Relaxed structures: Pmc21 ScAlN2(110) [wurtzite (10-10)] on P21/m Zn3Mo2O9(001)

3 cells of ScAlN2(110) on 2 of Zn3Mo2O9(001), with [1-10] along [010]; the film is strained by +4.5% and +4.3% in the plane and −5.2% along its normal. The learned potential PET-MAD placed the film on the substrate, for up to three pairs of terminations. DFT then relaxed up to 6 Å on each side of the interface, with the rest of the substrate held and the rest of the film rigid, and the same atoms of each slab alone.

The interface (42 Al, 24 Mo, 84 N, 108 O, 42 Sc and 36 Zn atoms), relaxed in r2SCAN+rVV10:
336
Lattice="7.0909 0 0 0 15.4428 0 0 0 53.76" pbc="T T F"
O 5.316 3.381 7.14
O 5.316 11.102 7.14
O 1.771 4.559 7.216
O 1.771 12.28 7.216
Zn 3.543 3.959 7.297
Zn 7.089 3.959 7.298
Zn 3.543 11.681 7.297
Zn 7.089 11.681 7.298
O 5.312 0.161 8.266
O 5.312 7.882 8.266
Zn 5.316 2.074 8.57
O 0.332 2.291 8.57
O 3.212 2.291 8.571
Zn 5.316 9.796 8.57
O 0.332 10.012 8.57
O 3.212 10.012 8.571
O 3.875 5.458 8.782
O 6.758 5.463 8.777
Zn 1.77 5.648 8.819
O 3.875 13.179 8.782
O 6.758 13.184 8.777
Zn 1.77 13.369 8.819
O 1.772 7.57 8.973
O 1.772 15.291 8.973
Mo 5.315 6.405 9.21
Mo 5.315 14.127 9.21
Mo 1.772 1.564 9.312
Mo 1.772 9.286 9.312
O 5.317 2.199 10.537
O 5.317 9.92 10.537
O 1.774 5.049 10.698
O 1.774 12.77 10.698
O 5.317 6.798 10.92
O 5.317 14.52 10.92
O 1.771 1.802 11.046
O 1.771 9.523 11.046
Mo 5.318 2.426 12.272
Mo 5.318 10.147 12.272
Mo 1.773 5.428 12.408
Mo 1.773 13.149 12.408
O 5.318 4.16 12.566
O 5.318 11.881 12.566
Zn 5.318 6.088 12.739
Zn 5.318 13.809 12.739
O 0.34 6.386 12.849
O 3.205 6.386 12.849
O 0.34 14.108 12.849
O 3.205 14.108 12.849
O 3.886 1.674 13.014
O 6.75 1.674 13.014
Zn 1.773 1.994 12.974
O 3.886 9.396 13.014
O 6.75 9.396 13.014
Zn 1.773 9.715 12.974
O 1.773 3.917 13.317
O 1.773 11.638 13.317
O 5.318 7.024 14.449
O 5.318 14.746 14.449
Zn 0 0.067 14.495
Zn 3.545 0.067 14.495
O 1.773 0.83 14.542
Zn 0 7.788 14.495
Zn 3.545 7.788 14.495
O 1.773 8.552 14.542
O 5.318 3.938 15.674
O 5.318 11.659 15.674
Zn 5.318 5.861 16.017
O 0.341 6.18 15.977
O 3.205 6.18 15.977
Zn 5.318 13.582 16.017
O 0.341 13.901 15.977
O 3.205 13.901 15.977
O 3.886 1.468 16.142
O 6.751 1.468 16.142
O 3.886 9.19 16.142
O 6.751 9.19 16.142
Zn 1.773 1.767 16.251
Zn 1.773 9.488 16.251
O 1.773 3.695 16.425
O 1.773 11.416 16.425
Mo 5.318 2.427 16.582
Mo 5.318 10.148 16.582
Mo 1.773 5.428 16.719
Mo 1.773 13.15 16.719
O 5.318 5.999 17.953
O 5.318 13.72 17.953
O 1.773 1.165 18.109
O 1.773 8.886 18.109
O 5.318 2.796 18.3
O 5.318 10.517 18.3
O 1.773 5.683 18.457
O 1.773 13.404 18.457
Mo 5.318 6.253 19.69
Mo 5.318 13.975 19.69
Mo 1.773 1.534 19.827
Mo 1.773 9.255 19.827
O 5.318 0.266 19.984
O 5.318 7.987 19.984
Zn 5.318 2.194 20.158
Zn 5.318 9.915 20.158
O 0.34 2.492 20.267
O 3.205 2.492 20.267
O 0.34 10.214 20.267
O 3.205 10.214 20.267
O 3.886 5.502 20.433
O 6.75 5.502 20.433
Zn 1.773 5.821 20.393
O 3.886 13.223 20.433
O 6.75 13.223 20.433
Zn 1.773 13.543 20.393
O 1.773 0.023 20.736
O 1.773 7.744 20.736
O 5.318 3.13 21.868
Zn 0 3.894 21.914
Zn 3.545 3.894 21.914
O 5.318 10.852 21.868
Zn 0 11.615 21.914
Zn 3.545 11.615 21.914
O 1.773 4.658 21.96
O 1.773 12.379 21.96
O 0.49 9.759 22.857
O 5.318 0.044 23.092
O 5.318 7.765 23.092
O 0.395 2.228 23.259
Zn 5.301 1.982 23.442
Zn 5.379 9.661 23.394
O 6.746 12.964 23.447
O 3.191 2.021 23.469
O 6.728 5.281 23.496
O 2.135 7.471 23.477
O 3.31 10.103 23.495
O 3.862 5.2 23.611
O 3.85 13.097 23.742
Zn 1.753 5.548 23.755
Mo 1.836 9.149 23.785
Zn 1.801 13.223 23.817
Mo 5.292 6.217 23.973
Mo 5.387 13.977 23.977
Mo 1.677 1.503 24.233
O 1.418 15.149 24.389
O 5.957 10.097 25.174
O 5.59 2.04 25.32
O 1.318 9.35 25.485
O 1.417 5.762 25.636
O 5.35 6.586 25.662
O 5.758 14.363 25.652
O 1.607 12.761 25.776
O 1.582 2.111 25.859
Zn 0.448 14.451 26.286
Mo 6.699 9.89 26.775
O 3.266 10.856 26.93
O 3.78 0.878 27.022
Mo 5.262 1.812 27.046
O 3.082 7.184 27.018
Zn 2.86 9.032 26.961
Mo 2.634 12.465 27.323
Mo 1.531 6.044 27.404
O 5.106 3.561 27.499
O 6.666 11.442 27.494
O 4.112 13.387 27.475
O 6.707 0.862 27.588
Zn 1.915 1.163 27.645
Zn 4.908 6.694 27.644
O 5.355 8.966 27.573
O 1.639 14.503 27.718
O 6.897 6.313 27.764
O 1.044 9.162 27.826
O 1.888 4.389 27.919
N 1.949 12.211 29.08
Sc 4.953 13.867 29.349
N 1.763 1.788 29.444
N 1.757 6.863 29.369
Sc 5.011 3.708 29.5
Al 1.458 8.724 29.542
Al 1.574 14.106 29.453
N 4.93 1.688 29.63
Al 1.622 3.628 29.572
N 4.876 6.793 29.644
Sc 5.01 8.897 29.611
Sc 6.902 1.137 30.041
N 4.979 11.903 29.959
Sc 6.924 6.255 30.09
N 3.046 9.506 30.149
Sc 6.951 11.512 30.084
N 6.996 4.132 30.232
N 6.951 14.359 30.162
N 3.192 14.643 30.206
Al 3.279 1.111 30.329
N 3.177 4.338 30.327
N 6.936 9.319 30.302
Al 3.253 11.38 30.343
Al 3.22 6.223 30.372
N 7.029 1.704 32.072
Al 6.911 3.607 32.084
N 7.012 6.884 32.091
Al 6.882 8.783 32.126
N 7.071 12.026 32.072
Al 6.907 13.918 32.054
N 3.168 1.512 32.22
Sc 3.24 3.673 32.243
N 3.129 6.748 32.215
Sc 3.183 8.887 32.189
N 3.08 11.843 32.176
Sc 3.23 14.024 32.167
Sc 5.169 11.501 32.808
Sc 5.192 1.123 32.888
N 5.222 4.112 32.923
N 1.362 4.301 32.928
Sc 5.165 6.296 32.889
N 5.175 9.277 32.896
N 1.348 9.453 32.937
N 5.216 14.369 32.908
N 1.359 14.591 32.907
Al 1.448 1.048 32.984
Al 1.435 6.207 32.994
Al 1.438 11.357 33.007
Al 5.121 3.626 34.801
Al 5.121 8.774 34.801
Al 5.121 13.921 34.801
N 1.38 1.533 34.852
N 5.221 1.717 34.867
Sc 1.431 3.705 34.859
N 1.38 6.68 34.852
N 5.221 6.864 34.867
Sc 1.431 8.852 34.859
N 1.38 11.828 34.852
N 5.221 12.012 34.867
Sc 1.431 14 34.859
N 6.68 4.307 35.648
N 6.68 9.454 35.648
N 6.68 14.602 35.648
Sc 3.376 1.128 35.655
Al 6.785 1.059 35.715
N 3.425 4.089 35.663
Al 6.785 6.206 35.715
Sc 3.376 6.275 35.655
N 3.425 9.237 35.663
Sc 3.376 11.423 35.655
Al 6.785 11.354 35.715
N 3.425 14.385 35.663
Al 3.421 3.626 37.547
Al 3.421 8.774 37.547
Al 3.421 13.921 37.547
N 6.771 1.533 37.598
N 3.521 1.717 37.614
Sc 6.822 3.705 37.605
N 6.771 6.68 37.598
N 3.521 6.864 37.614
Sc 6.822 8.852 37.605
N 6.771 11.828 37.598
N 3.521 12.012 37.614
Sc 6.822 14 37.605
Sc 1.677 1.128 38.401
N 1.725 4.089 38.409
N 4.98 4.307 38.394
Sc 1.677 6.275 38.401
N 1.725 9.237 38.409
N 4.98 9.454 38.394
Sc 1.677 11.423 38.401
N 1.725 14.385 38.409
N 4.98 14.602 38.394
Al 5.086 1.059 38.461
Al 5.086 6.206 38.461
Al 5.086 11.354 38.461
N 5.071 1.533 40.344
Al 1.721 3.626 40.294
N 5.071 6.68 40.344
Al 1.721 8.774 40.294
N 5.071 11.828 40.344
Al 1.721 13.921 40.294
N 1.821 1.717 40.36
Sc 5.122 3.705 40.351
N 1.821 6.864 40.36
Sc 5.122 8.852 40.351
N 1.821 12.012 40.36
Sc 5.122 14 40.351
Sc 7.068 1.128 41.147
N 3.28 4.307 41.14
Sc 7.068 6.275 41.147
N 3.28 9.454 41.14
Sc 7.068 11.423 41.147
N 3.28 14.602 41.14
Al 3.386 1.059 41.207
N 0.026 4.089 41.155
Al 3.386 6.206 41.207
N 0.026 9.237 41.155
Al 3.386 11.354 41.207
N 0.026 14.385 41.155
Al 7.058 3.643 43.017
Al 7.058 8.791 43.017
Al 7.058 13.938 43.017
N 3.314 1.538 43.096
N 0.059 1.732 43.111
Sc 3.362 3.731 43.132
N 3.314 6.685 43.096
N 0.059 6.879 43.111
Sc 3.362 8.878 43.132
N 3.314 11.833 43.096
N 0.059 12.027 43.111
Sc 3.362 14.026 43.132
Sc 5.282 1.136 43.824
N 5.376 4.127 43.82
Sc 5.282 6.284 43.824
N 5.376 9.275 43.82
Sc 5.282 11.432 43.824
N 5.376 14.422 43.82
Al 1.63 1.051 43.906
N 1.491 4.316 43.879
Al 1.63 6.198 43.906
N 1.491 9.464 43.879
Al 1.63 11.346 43.906
N 1.491 14.611 43.879
N 1.58 1.541 45.812
N 5.365 1.774 45.837
Al 5.31 3.7 45.754
N 1.58 6.689 45.812
N 5.365 6.922 45.837
Al 5.31 8.847 45.754
N 1.58 11.836 45.812
N 5.365 12.069 45.837
Al 5.31 13.995 45.754
Sc 1.571 3.733 45.871
Sc 1.571 8.881 45.871
Sc 1.571 14.028 45.871
Al 6.96 0.963 46.286
N 3.581 4.257 46.314
Al 6.96 6.11 46.286
N 3.581 9.405 46.314
Al 6.96 11.258 46.286
N 3.581 14.553 46.314
Sc 3.523 1.063 46.565
N 6.836 4.359 46.597
Sc 3.523 6.21 46.565
N 6.836 9.507 46.597
Sc 3.523 11.358 46.565
N 6.836 14.655 46.597

The strained slab of Pmc21 ScAlN2(110) [wurtzite (10-10)] alone (42 Al, 84 N and 42 Sc atoms), relaxed in r2SCAN+rVV10:
168
Lattice="7.0909 0 0 0 15.4428 0 0 0 30.24" pbc="T T F"
N 1.68 1.789 6.541
N 1.68 6.936 6.541
N 1.679 12.084 6.541
Sc 4.993 3.64 6.578
Sc 4.993 8.787 6.577
Sc 4.993 13.936 6.578
N 4.932 1.691 6.832
Al 1.555 3.54 6.846
N 4.932 6.838 6.832
Al 1.555 8.688 6.846
N 4.932 11.987 6.832
Al 1.555 13.836 6.846
Sc 6.943 1.167 7.255
N 6.935 4.128 7.314
N 3.152 4.35 7.291
Sc 6.943 6.314 7.255
N 6.935 9.276 7.314
N 3.152 9.498 7.291
Sc 6.942 11.462 7.255
N 6.935 14.424 7.314
N 3.152 14.646 7.291
Al 3.204 1.123 7.378
Al 3.204 6.271 7.378
Al 3.204 11.418 7.378
N 7.024 1.74 9.249
Al 6.885 3.626 9.218
N 7.024 6.887 9.249
Al 6.885 8.774 9.218
N 7.024 12.035 9.249
Al 6.885 13.921 9.218
N 3.14 1.56 9.313
Sc 3.24 3.717 9.3
N 3.14 6.707 9.313
Sc 3.24 8.865 9.3
N 3.14 11.854 9.313
Sc 3.24 14.012 9.3
Sc 5.158 1.165 9.981
N 5.203 4.115 10.027
N 1.366 4.305 10.016
Sc 5.158 6.313 9.981
N 5.203 9.262 10.027
N 1.366 9.452 10.016
Sc 5.158 11.461 9.981
N 5.203 14.41 10.027
N 1.366 14.6 10.016
Al 1.458 1.07 10.106
Al 1.458 6.218 10.106
Al 1.458 11.365 10.106
Al 5.129 3.631 11.916
Al 5.129 8.779 11.916
Al 5.129 13.927 11.916
N 1.388 1.538 11.966
N 5.229 1.722 11.982
Sc 1.439 3.71 11.974
N 1.388 6.686 11.966
N 5.229 6.87 11.982
Sc 1.439 8.858 11.974
N 1.388 11.833 11.966
N 5.229 12.017 11.982
Sc 1.439 14.005 11.974
Sc 3.384 1.133 12.769
Al 6.793 1.064 12.829
N 3.433 4.095 12.777
N 6.688 4.312 12.762
Al 6.793 6.212 12.829
Sc 3.384 6.281 12.769
N 3.433 9.242 12.777
N 6.688 9.46 12.762
Sc 3.384 11.428 12.769
Al 6.793 11.359 12.829
N 3.433 14.39 12.777
N 6.688 14.607 12.762
N 6.779 1.538 14.712
N 3.529 1.722 14.728
Al 3.429 3.631 14.662
Sc 6.83 3.71 14.72
N 6.779 6.686 14.712
N 3.529 6.87 14.728
Al 3.429 8.779 14.662
Sc 6.83 8.858 14.72
N 6.779 11.833 14.712
N 3.529 12.017 14.728
Al 3.429 13.927 14.662
Sc 6.83 14.005 14.72
Sc 1.684 1.133 15.515
N 1.733 4.095 15.523
N 4.988 4.312 15.508
Sc 1.684 6.281 15.515
N 1.733 9.242 15.523
N 4.988 9.46 15.508
Sc 1.684 11.428 15.515
N 1.733 14.39 15.523
N 4.988 14.607 15.508
Al 5.093 1.064 15.575
Al 5.093 6.212 15.575
Al 5.093 11.359 15.575
Al 1.729 3.631 17.408
Al 1.729 8.779 17.408
Al 1.729 13.927 17.408
N 5.079 1.538 17.458
N 1.829 1.722 17.474
Sc 5.13 3.71 17.466
N 5.079 6.686 17.458
N 1.829 6.87 17.474
Sc 5.13 8.858 17.466
N 5.079 11.833 17.458
N 1.829 12.017 17.474
Sc 5.13 14.005 17.466
Al 3.394 1.064 18.321
Sc 7.076 1.133 18.261
N 0.034 4.095 18.269
N 3.288 4.312 18.254
Al 3.394 6.212 18.321
Sc 7.076 6.281 18.261
N 0.034 9.242 18.269
N 3.288 9.46 18.254
Al 3.394 11.359 18.321
Sc 7.076 11.428 18.261
N 0.034 14.39 18.269
N 3.288 14.607 18.254
Al 7.066 3.648 20.131
Al 7.066 8.796 20.131
Al 7.066 13.944 20.131
N 3.321 1.543 20.21
N 0.067 1.737 20.225
Sc 3.37 3.736 20.246
N 3.321 6.691 20.21
N 0.067 6.885 20.225
Sc 3.37 8.884 20.246
N 3.321 11.838 20.21
N 0.067 12.032 20.225
Sc 3.37 14.031 20.246
Sc 5.29 1.142 20.938
N 5.384 4.132 20.934
Sc 5.29 6.289 20.938
N 5.384 9.28 20.934
Sc 5.29 11.437 20.938
N 5.384 14.428 20.934
Al 1.638 1.056 21.02
N 1.499 4.322 20.993
Al 1.638 6.204 21.02
N 1.499 9.469 20.993
Al 1.638 11.351 21.02
N 1.499 14.617 20.993
N 1.588 1.546 22.926
Al 5.318 3.705 22.868
N 1.588 6.694 22.926
Al 5.318 8.853 22.868
N 1.588 11.841 22.926
Al 5.318 14 22.868
N 5.373 1.779 22.952
Sc 1.578 3.739 22.985
N 5.373 6.927 22.952
Sc 1.578 8.886 22.985
N 5.373 12.075 22.952
Sc 1.578 14.034 22.985
Al 6.968 0.968 23.4
N 3.588 4.263 23.428
Al 6.968 6.116 23.4
N 3.588 9.41 23.428
Al 6.968 11.263 23.4
N 3.588 14.558 23.428
Sc 3.531 1.068 23.679
N 6.844 4.365 23.711
Sc 3.531 6.216 23.679
N 6.844 9.512 23.711
Sc 3.531 11.363 23.679
N 6.844 14.66 23.711

The interface (42 Al, 24 Mo, 84 N, 108 O, 42 Sc and 36 Zn atoms), relaxed in r2SCAN+rVV10:
336
Lattice="7.0909 0 0 0 15.4428 0 0 0 53.76" pbc="T T F"
O 5.319 0.203 7.243
O 5.319 7.924 7.243
O 0.253 2.396 7.596
O 3.292 2.394 7.589
O 3.792 5.528 7.594
O 6.844 5.529 7.598
O 0.253 10.117 7.596
O 3.292 10.116 7.589
O 3.792 13.249 7.594
O 6.844 13.25 7.598
Zn 5.316 2.044 7.775
O 1.771 7.71 7.823
Zn 5.316 9.766 7.775
O 1.771 15.431 7.823
Zn 1.771 5.798 7.936
Zn 1.771 13.52 7.936
Mo 5.317 6.35 8.038
Mo 5.317 14.071 8.038
Mo 1.773 1.704 8.23
Mo 1.773 9.425 8.23
O 5.31 2.271 9.667
O 1.778 5.024 9.694
O 5.31 9.992 9.667
O 1.778 12.745 9.694
O 5.315 6.626 9.779
O 5.315 14.347 9.779
O 1.776 1.819 9.99
O 1.776 9.54 9.99
Mo 5.319 2.496 11.396
Mo 1.774 5.426 11.406
Mo 5.319 10.218 11.396
Mo 1.774 13.148 11.406
O 5.325 4.222 11.694
Zn 5.318 6.159 11.674
O 5.325 11.943 11.694
Zn 5.318 13.88 11.674
O 0.344 6.393 11.819
O 3.205 6.393 11.821
O 0.344 14.114 11.819
O 3.205 14.114 11.821
Zn 1.773 1.985 11.938
Zn 1.773 9.707 11.938
O 3.878 1.727 12.092
O 6.761 1.722 12.083
O 3.878 9.448 12.092
O 6.761 9.443 12.083
O 1.773 3.917 12.306
O 1.773 11.638 12.306
O 5.318 7.024 13.438
O 5.318 14.746 13.438
Zn 0 0.067 13.484
Zn 3.545 0.067 13.484
O 1.773 0.83 13.531
Zn 0 7.788 13.484
Zn 3.545 7.788 13.484
O 1.773 8.552 13.531
O 5.318 3.938 14.663
O 5.318 11.659 14.663
Zn 5.318 5.861 15.005
O 0.341 6.18 14.966
O 3.205 6.18 14.966
Zn 5.318 13.582 15.005
O 0.341 13.901 14.966
O 3.205 13.901 14.966
O 3.886 1.468 15.131
O 6.751 1.468 15.131
O 3.886 9.19 15.131
O 6.751 9.19 15.131
Zn 1.773 1.767 15.241
Zn 1.773 9.488 15.241
O 1.773 3.695 15.414
O 1.773 11.416 15.414
Mo 5.318 2.427 15.571
Mo 5.318 10.148 15.571
Mo 1.773 5.428 15.708
Mo 1.773 13.15 15.708
O 5.318 5.999 16.942
O 5.318 13.72 16.942
O 1.773 1.165 17.098
O 1.773 8.886 17.098
O 5.318 2.796 17.289
O 5.318 10.517 17.289
O 1.773 5.683 17.446
O 1.773 13.404 17.446
Mo 5.318 6.253 18.679
Mo 5.318 13.975 18.679
Mo 1.773 1.534 18.816
Mo 1.773 9.255 18.816
O 5.318 0.266 18.973
O 5.318 7.987 18.973
Zn 5.318 2.194 19.147
Zn 5.318 9.915 19.147
O 0.34 2.492 19.256
O 3.205 2.492 19.256
O 0.34 10.214 19.256
O 3.205 10.214 19.256
O 3.886 5.502 19.421
O 6.75 5.502 19.421
Zn 1.773 5.821 19.382
O 3.886 13.223 19.421
O 6.75 13.223 19.421
Zn 1.773 13.543 19.382
O 1.773 0.023 19.725
O 1.773 7.744 19.725
O 5.318 3.13 20.857
Zn 0 3.894 20.903
Zn 3.545 3.894 20.903
O 1.773 4.658 20.949
O 5.318 10.852 20.857
Zn 0 11.615 20.903
Zn 3.545 11.615 20.903
O 1.773 12.379 20.949
O 5.318 0.044 22.081
O 5.318 7.765 22.081
Zn 5.318 1.967 22.424
O 0.341 2.286 22.384
O 3.205 2.286 22.384
Zn 5.318 9.688 22.424
O 0.341 10.008 22.384
O 3.205 10.008 22.384
O 3.886 5.296 22.549
O 6.751 5.296 22.549
O 3.886 13.017 22.549
O 6.751 13.017 22.549
Zn 1.773 5.594 22.659
Zn 1.773 13.316 22.659
O 1.773 7.522 22.833
O 1.773 15.243 22.833
Mo 5.318 6.254 22.99
Mo 5.318 13.976 22.99
Mo 1.773 1.534 23.127
Mo 1.773 9.256 23.127
O 5.486 9.789 24.339
O 1.421 12.115 24.285
O 1.687 4.782 24.396
O 5.375 14.621 24.624
O 5.34 6.518 24.718
O 1.818 1.66 24.856
O 1.963 9.411 24.872
O 2.385 14.229 25.575
O 4.726 11.83 25.902
Mo 1.354 12.832 25.907
O 3.591 4.017 26.033
Mo 5.606 10.248 26.031
Mo 1.879 5.344 26.051
O 0.598 6.536 26.128
Zn 4.888 5.58 26.254
O 5.741 2.098 26.409
O 6.891 13.486 26.429
Zn 6.083 15.381 26.428
Zn 2.55 0.366 26.578
O 3.172 6.579 26.553
Zn 2.425 10.046 26.608
O 0.085 10.861 26.571
O 5.891 8.455 26.652
O 2.23 11.96 27.241
O 0.667 0.43 27.342
Mo 4.445 2.88 27.353
O 1.107 4.3 27.364
Zn 4.628 13.048 27.386
O 2.8 2.067 27.461
O 4.204 9.978 27.518
O 4.391 15.086 27.46
Zn 4.298 7.939 27.633
Zn 0.678 2.38 27.696
Zn 0.316 7.761 27.679
O 5.061 4.64 27.914
O 1.649 9.078 28.028
Sc 0.853 10.783 29.029
N 4.743 2.226 29.123
Al 4.451 0.209 29.204
N 4.665 12.462 29.206
Al 4.438 10.615 29.27
Sc 0.776 15.406 29.32
Sc 0.768 5.095 29.377
N 4.448 7.255 29.395
Al 4.458 5.388 29.531
N 0.536 7.118 29.541
N 0.764 12.873 29.646
N 0.677 2.308 29.671
Sc 2.512 8.068 29.925
N 6.097 9.892 29.916
Sc 2.696 2.595 30.053
N 2.763 4.77 30.119
N 2.735 10.294 30.116
Sc 2.768 13.03 30.065
N 5.961 15.074 30.069
N 2.803 15.337 30.052
Al 6.043 7.966 30.201
Al 6.093 13.161 30.204
N 6.013 4.68 30.302
Al 6.117 2.819 30.35
N 2.737 7.38 31.935
Al 2.69 0.274 31.979
N 2.807 2.169 32.025
Al 2.657 5.454 31.954
Sc 6.097 10.493 31.961
Al 2.673 10.651 31.977
N 2.803 12.543 32.043
Sc 6.071 0.185 32.066
N 5.994 7.611 32.088
N 5.977 12.669 32.064
N 5.97 2.314 32.152
Sc 6.106 5.438 32.16
Sc 0.92 13.06 32.75
Sc 0.934 2.759 32.781
N 4.213 4.798 32.82
N 0.984 4.952 32.823
Sc 0.932 7.983 32.8
N 4.231 9.95 32.792
N 0.968 10.154 32.806
N 4.228 15.06 32.827
N 0.977 15.262 32.788
Al 4.303 2.886 32.911
Al 4.269 8.048 32.864
Al 4.324 13.164 32.909
Al 0.891 0.31 34.699
N 4.241 2.404 34.749
Al 0.891 5.458 34.699
N 4.241 7.551 34.749
Al 0.891 10.605 34.699
N 4.241 12.699 34.749
Sc 4.292 0.232 34.757
N 0.991 2.219 34.765
Sc 4.292 5.379 34.757
N 0.991 7.367 34.765
Sc 4.292 10.527 34.757
N 0.991 12.515 34.765
N 2.45 4.777 35.546
N 2.45 9.925 35.546
N 2.45 15.072 35.546
Sc 6.237 2.809 35.553
Al 2.555 2.877 35.612
N 6.286 4.994 35.561
Al 2.555 8.025 35.612
Sc 6.237 7.956 35.553
N 6.286 10.142 35.561
Sc 6.237 13.104 35.553
Al 2.555 13.173 35.612
N 6.286 15.29 35.561
Al 6.282 0.31 37.445
Al 6.282 5.458 37.445
Al 6.282 10.605 37.445
Sc 2.592 0.232 37.503
N 6.382 2.219 37.511
N 2.541 2.404 37.495
Sc 2.592 5.379 37.503
N 6.382 7.367 37.511
N 2.541 7.551 37.495
Sc 2.592 10.527 37.503
N 6.382 12.515 37.511
N 2.541 12.699 37.495
Sc 4.537 2.809 38.299
N 0.75 4.777 38.292
N 4.586 4.994 38.307
Sc 4.537 7.956 38.299
N 0.75 9.925 38.292
N 4.586 10.142 38.307
Sc 4.537 13.104 38.299
N 0.75 15.072 38.292
N 4.586 15.29 38.307
Al 0.856 2.877 38.358
Al 0.856 8.025 38.358
Al 0.856 13.173 38.358
Sc 0.893 0.232 40.249
Al 4.582 0.31 40.191
N 0.841 2.404 40.242
Sc 0.893 5.379 40.249
Al 4.582 5.458 40.191
N 0.841 7.551 40.242
Sc 0.893 10.527 40.249
Al 4.582 10.605 40.191
N 0.841 12.699 40.242
N 4.682 2.219 40.257
N 4.682 7.367 40.257
N 4.682 12.515 40.257
Sc 2.838 2.809 41.045
N 6.141 4.777 41.038
Sc 2.838 7.956 41.045
N 6.141 9.925 41.038
Sc 2.838 13.104 41.045
N 6.141 15.072 41.038
Al 6.247 2.877 41.105
N 2.887 4.994 41.053
Al 6.247 8.025 41.105
N 2.887 10.142 41.053
Al 6.247 13.173 41.105
N 2.887 15.29 41.053
Al 2.828 0.293 42.915
Al 2.828 5.441 42.915
Al 2.828 10.588 42.915
Sc 6.223 0.206 43.03
N 2.92 2.205 43.009
N 6.174 2.399 42.993
Sc 6.223 5.353 43.03
N 2.92 7.352 43.009
N 6.174 7.546 42.993
Sc 6.223 10.501 43.03
N 2.92 12.5 43.009
N 6.174 12.694 42.993
Sc 1.052 2.8 43.721
N 1.147 4.957 43.717
Sc 1.052 7.947 43.721
N 1.147 10.104 43.717
Sc 1.052 13.095 43.721
N 1.147 15.252 43.717
Al 4.491 2.885 43.803
N 4.352 4.768 43.777
Al 4.491 8.033 43.803
N 4.352 9.915 43.777
Al 4.491 13.181 43.803
N 4.352 15.063 43.777
Al 1.08 0.237 45.652
N 1.135 2.162 45.735
N 4.441 2.395 45.71
Al 1.08 5.384 45.652
N 1.135 7.31 45.735
N 4.441 7.543 45.71
Al 1.08 10.532 45.652
N 1.135 12.457 45.735
N 4.441 12.691 45.71
Sc 4.431 0.203 45.769
Sc 4.431 5.351 45.769
Sc 4.431 10.498 45.769
Al 2.73 2.974 46.184
N 6.441 4.826 46.212
Al 2.73 8.121 46.184
N 6.441 9.974 46.212
Al 2.73 13.269 46.184
N 6.441 15.122 46.212
Sc 6.384 2.873 46.463
N 2.606 4.724 46.495
Sc 6.384 8.021 46.463
N 2.606 9.872 46.495
Sc 6.384 13.169 46.463
N 2.606 15.02 46.495
